Relaxed structures: P4/mmm K2PdCl4(201) on I-42d CuGaTe2(110)

2 cells of K2PdCl4(201) on 3 of CuGaTe2(110), with [010] along [1-11]; the film is strained by +4.8% and −2.5% in the plane and −0.3% along its normal. The learned potential PET-MAD placed the film on the substrate, for up to three pairs of terminations. DFT then relaxed up to 6 Å on each side of the interface, with the rest of the substrate held and the rest of the film rigid, and the same atoms of each slab alone.

The interface (56 Cl, 33 Cu, 33 Ga, 28 K, 14 Pd and 66 Te atoms), relaxed in r2SCAN+rVV10:
230
Lattice="7.338 0 0 0.0568 20.775 0 0 0 56" pbc="T T F"
Te 2.336 6.11 6.866
Te 7.247 13.035 6.866
Te 4.82 19.96 6.866
Te 7.25 2.702 7.149
Te 4.823 9.627 7.149
Te 2.396 16.552 7.149
Ga 6.858 0.208 7.81
Cu 2.103 3.822 7.84
Ga 4.431 7.133 7.81
Cu 7.014 10.747 7.84
Ga 2.004 14.058 7.81
Cu 4.587 17.672 7.84
Cu 1.431 6.836 9.161
Cu 6.342 13.761 9.161
Cu 3.915 20.686 9.161
Te 3.663 2.519 9.312
Ga 6.097 3.525 9.346
Te 1.236 9.444 9.312
Ga 3.67 10.45 9.346
Te 6.147 16.369 9.312
Ga 1.243 17.375 9.346
Te 6.238 6.148 9.404
Te 3.81 13.073 9.404
Te 1.383 19.998 9.404
Te 2.49 6.083 11.395
Te 0.063 13.008 11.395
Te 4.974 19.933 11.395
Cu 0 0.014 11.455
Te 7.304 2.576 11.51
Ga 2.456 3.441 11.459
Cu 4.911 6.939 11.455
Te 4.877 9.501 11.51
Ga 0.029 10.366 11.459
Cu 2.484 13.864 11.455
Te 2.45 16.426 11.51
Ga 4.94 17.291 11.459
Te 6.103 6.019 13.534
Te 3.676 12.944 13.534
Te 1.249 19.869 13.534
Ga 3.669 0 13.583
Te 3.704 2.637 13.632
Cu 6.125 3.462 13.583
Ga 1.242 6.925 13.583
Te 1.277 9.562 13.632
Cu 3.697 10.387 13.583
Ga 6.153 13.85 13.583
Te 6.188 16.487 13.632
Cu 1.27 17.312 13.583
Ga 0 0 15.705
Te 0.035 2.637 15.656
Cu 2.455 3.462 15.705
Ga 4.911 6.925 15.705
Te 4.946 9.562 15.656
Cu 0.028 10.387 15.705
Ga 2.484 13.85 15.705
Te 2.519 16.487 15.656
Cu 4.939 17.312 15.705
Te 2.434 6.019 15.754
Te 7.345 12.944 15.754
Te 4.918 19.869 15.754
Cu 3.669 0 17.828
Te 3.648 2.557 17.779
Ga 6.125 3.462 17.828
Cu 1.242 6.925 17.828
Te 1.221 9.482 17.779
Ga 3.697 10.387 17.828
Cu 6.153 13.85 17.828
Te 6.132 16.407 17.779
Ga 1.27 17.312 17.828
Te 6.16 6.099 17.877
Te 3.733 13.024 17.877
Te 1.306 19.949 17.877
Te 2.491 6.099 19.901
Te 0.064 13.024 19.901
Te 4.975 19.949 19.901
Cu 0 0 19.95
Te 7.317 2.557 19.999
Ga 2.455 3.462 19.95
Cu 4.911 6.925 19.95
Te 4.89 9.482 19.999
Ga 0.028 10.387 19.95
Cu 2.484 13.85 19.95
Te 2.463 16.407 19.999
Ga 4.939 17.312 19.95
Te 6.103 6.019 22.024
Te 3.676 12.944 22.024
Te 1.249 19.869 22.024
Ga 3.669 0 22.073
Te 3.704 2.637 22.121
Cu 6.125 3.462 22.073
Ga 1.242 6.925 22.073
Te 1.277 9.562 22.121
Cu 3.697 10.387 22.073
Ga 6.153 13.85 22.073
Te 6.188 16.487 22.121
Cu 1.27 17.312 22.073
Te 4.924 9.543 24.142
Cu 7.318 10.416 24.138
Te 2.518 16.49 24.103
Ga 0.009 0.034 24.177
Te 0.029 2.662 24.15
Te 2.441 5.979 24.232
Ga 4.914 6.888 24.206
Ga 2.507 13.869 24.189
Cu 4.93 17.345 24.188
Cu 2.492 3.394 24.288
Te 7.364 12.959 24.26
Te 4.922 19.913 24.299
Te 1.226 9.432 26.13
Te 6.101 16.319 26.219
Ga 1.203 17.356 26.205
Ga 6.106 3.431 26.346
Cu 1.301 6.875 26.314
Ga 3.661 10.417 26.285
Te 1.395 19.963 26.274
Te 6.188 6.078 26.36
Te 3.801 13.048 26.367
Te 3.629 2.564 26.469
Cu 6.324 13.749 26.491
Cu 3.892 20.737 26.549
Cu 6.922 0.003 27.841
Ga 7.098 10.672 27.821
Cu 2.071 14.095 27.845
Cu 4.461 7.051 27.868
Ga 4.713 17.235 28.248
Te 0.017 2.455 28.429
Ga 2.23 3.908 28.358
Te 2.199 16.546 28.421
Te 4.859 9.501 28.466
Te 2.196 6.43 28.629
Te 7.369 12.984 28.749
Te 4.892 19.762 28.724
Cl 5.562 15.797 30.003
K 4.331 12.405 30.525
Cl 5.769 4.408 30.607
K 4.688 1.641 30.757
Cl 2.566 3.695 30.845
Cl 2.533 14.639 31.055
Pd 4.092 5.223 31.92
Pd 4.195 15.997 31.905
Cl 5.985 16.948 33.036
K 0.376 3.984 33.138
Cl 5.69 6.408 33.092
Cl 5.887 11.692 33.129
Cl 2.408 6.267 33.176
Cl 2.549 11.651 33.199
Cl 2.641 1.196 33.313
K 4.102 8.969 33.308
K 0.536 14.408 33.335
Cl 6.004 1.177 33.411
K 4.237 19.363 33.409
Cl 2.694 16.657 33.522
Pd 4.229 12.66 34.458
Pd 4.284 2.261 34.563
Cl 2.604 3.325 35.744
Cl 5.896 13.67 35.728
Cl 5.91 3.364 35.796
K 4.197 6.023 35.845
K 0.581 11.21 35.828
Cl 2.608 13.659 35.781
K 0.616 0.868 35.907
Cl 2.588 8.728 36.023
Cl 5.909 8.731 35.976
K 4.389 16.405 35.977
Cl 5.968 19.108 36.026
Cl 2.625 19.082 36.057
Pd 4.267 9.79 37.228
Pd 4.296 20.177 37.228
Cl 2.578 0.474 38.44
Cl 5.905 0.474 38.437
Cl 2.606 10.862 38.44
Cl 5.934 10.862 38.437
K 4.248 3.124 38.546
K 0.595 8.316 38.544
K 4.277 13.511 38.546
K 0.623 18.703 38.544
Cl 5.921 5.767 38.647
Cl 5.95 16.154 38.647
Cl 2.593 5.77 38.651
Cl 2.621 16.157 38.651
Pd 4.259 6.843 39.859
Pd 4.287 17.23 39.859
Cl 2.598 7.915 41.071
Cl 5.925 7.915 41.068
Cl 2.626 18.302 41.071
Cl 5.954 18.302 41.068
K 4.24 0.176 41.177
K 0.587 5.369 41.175
K 4.269 10.564 41.177
K 0.615 15.756 41.175
Cl 2.585 2.823 41.282
Cl 5.913 2.82 41.278
Cl 2.613 13.21 41.282
Cl 5.942 13.207 41.278
Pd 4.251 3.896 42.49
Pd 4.279 14.283 42.49
Cl 2.58 4.978 43.69
Cl 5.929 4.973 43.685
Cl 2.608 15.365 43.69
Cl 5.957 15.361 43.685
K 0.578 2.415 43.821
K 4.267 7.65 43.824
K 0.607 12.802 43.821
K 4.295 18.038 43.824
Cl 2.604 10.3 43.969
Cl 5.932 10.297 43.966
Cl 2.632 20.687 43.969
Cl 5.96 20.685 43.966
Pd 4.242 0.987 45.188
Pd 4.27 11.374 45.188
K 4.26 4.59 46.277
K 4.289 14.977 46.277
Cl 5.926 2.049 46.388
Cl 2.569 2.058 46.391
Cl 2.597 12.445 46.391
Cl 5.954 12.436 46.388
K 0.603 9.975 46.538
K 0.632 20.363 46.538
Cl 2.601 7.243 46.612
Cl 5.945 7.232 46.616
Cl 2.629 17.631 46.612
Cl 5.974 17.62 46.616
Pd 4.275 8.334 47.834
Pd 4.303 18.721 47.834
K 0.614 7.135 48.976
K 0.643 17.523 48.976
Cl 5.914 9.349 49.091
Cl 2.642 9.363 49.085
Cl 5.942 19.736 49.091
Cl 2.67 19.751 49.085

The strained slab of P4/mmm K2PdCl4(201) alone (56 Cl, 28 K and 14 Pd atoms), relaxed in r2SCAN+rVV10:
98
Lattice="7.338 0 0 0.0568 20.775 0 0 0 32" pbc="T T F"
K 4.242 1.944 6.823
Cl 2.579 4.361 6.802
Cl 5.913 4.356 6.802
K 4.263 12.329 6.822
Cl 2.598 14.746 6.803
Cl 5.933 14.741 6.799
Pd 4.248 5.319 8.094
Pd 4.269 15.705 8.092
K 0.58 3.992 9.195
K 0.6 14.379 9.195
Cl 2.564 1.183 9.329
Cl 5.915 1.174 9.328
Cl 2.591 11.569 9.331
Cl 5.942 11.563 9.326
Cl 5.895 6.35 9.367
Cl 2.606 6.354 9.369
Cl 2.627 16.742 9.368
Cl 5.918 16.737 9.362
K 4.26 8.92 9.565
K 4.285 19.307 9.564
Pd 4.242 2.216 10.581
Pd 4.27 12.605 10.581
Cl 2.602 3.256 11.84
Cl 5.888 3.253 11.836
Cl 2.631 13.645 11.84
Cl 5.917 13.642 11.834
K 0.571 0.813 11.965
K 4.255 5.96 12.012
K 0.599 11.202 11.965
K 4.282 16.349 12.009
Cl 2.596 8.681 12.167
Cl 5.936 8.677 12.162
Cl 2.624 19.068 12.167
Cl 5.964 19.064 12.162
Pd 4.269 9.753 13.358
Pd 4.297 20.14 13.358
Cl 2.579 0.437 14.57
Cl 5.906 0.437 14.568
Cl 2.607 10.825 14.57
Cl 5.935 10.825 14.568
K 4.25 3.087 14.677
K 0.596 8.279 14.675
K 4.278 13.474 14.677
K 0.624 18.666 14.675
Cl 2.594 5.733 14.782
Cl 5.923 5.73 14.778
Cl 2.623 16.12 14.782
Cl 5.951 16.117 14.778
Pd 4.26 6.806 15.989
Pd 4.289 17.193 15.989
Cl 2.599 7.877 17.201
Cl 5.927 7.878 17.199
Cl 2.628 18.265 17.201
Cl 5.955 18.265 17.199
K 4.242 0.139 17.308
K 0.588 5.332 17.306
K 4.27 10.527 17.308
K 0.616 15.719 17.306
Cl 2.586 2.785 17.413
Cl 5.915 2.783 17.409
Cl 2.614 13.173 17.413
Cl 5.943 13.17 17.409
Pd 4.252 3.859 18.62
Pd 4.281 14.246 18.62
Cl 2.581 4.941 19.82
Cl 5.93 4.936 19.816
Cl 2.609 15.328 19.82
Cl 5.959 15.324 19.816
K 0.58 2.377 19.952
K 4.268 7.613 19.954
K 0.608 12.765 19.952
K 4.296 18.001 19.954
Cl 2.605 10.263 20.1
Cl 5.933 10.26 20.096
Cl 5.962 20.648 20.096
Cl 2.634 20.65 20.1
Pd 4.243 0.95 21.319
Pd 4.272 11.337 21.319
K 4.261 4.553 22.407
K 4.29 14.94 22.407
Cl 2.57 2.021 22.521
Cl 5.927 2.011 22.519
Cl 2.598 12.408 22.521
Cl 5.955 12.399 22.519
Cl 2.602 7.206 22.743
Cl 5.947 7.195 22.746
K 0.604 9.938 22.668
Cl 2.63 17.593 22.743
Cl 5.975 17.583 22.746
K 0.633 20.326 22.668
Pd 4.276 8.297 23.964
Pd 4.304 18.684 23.964
K 0.616 7.098 25.107
K 0.644 17.485 25.107
Cl 2.643 9.326 25.215
Cl 5.915 9.312 25.221
Cl 2.671 19.714 25.215
Cl 5.944 19.699 25.221
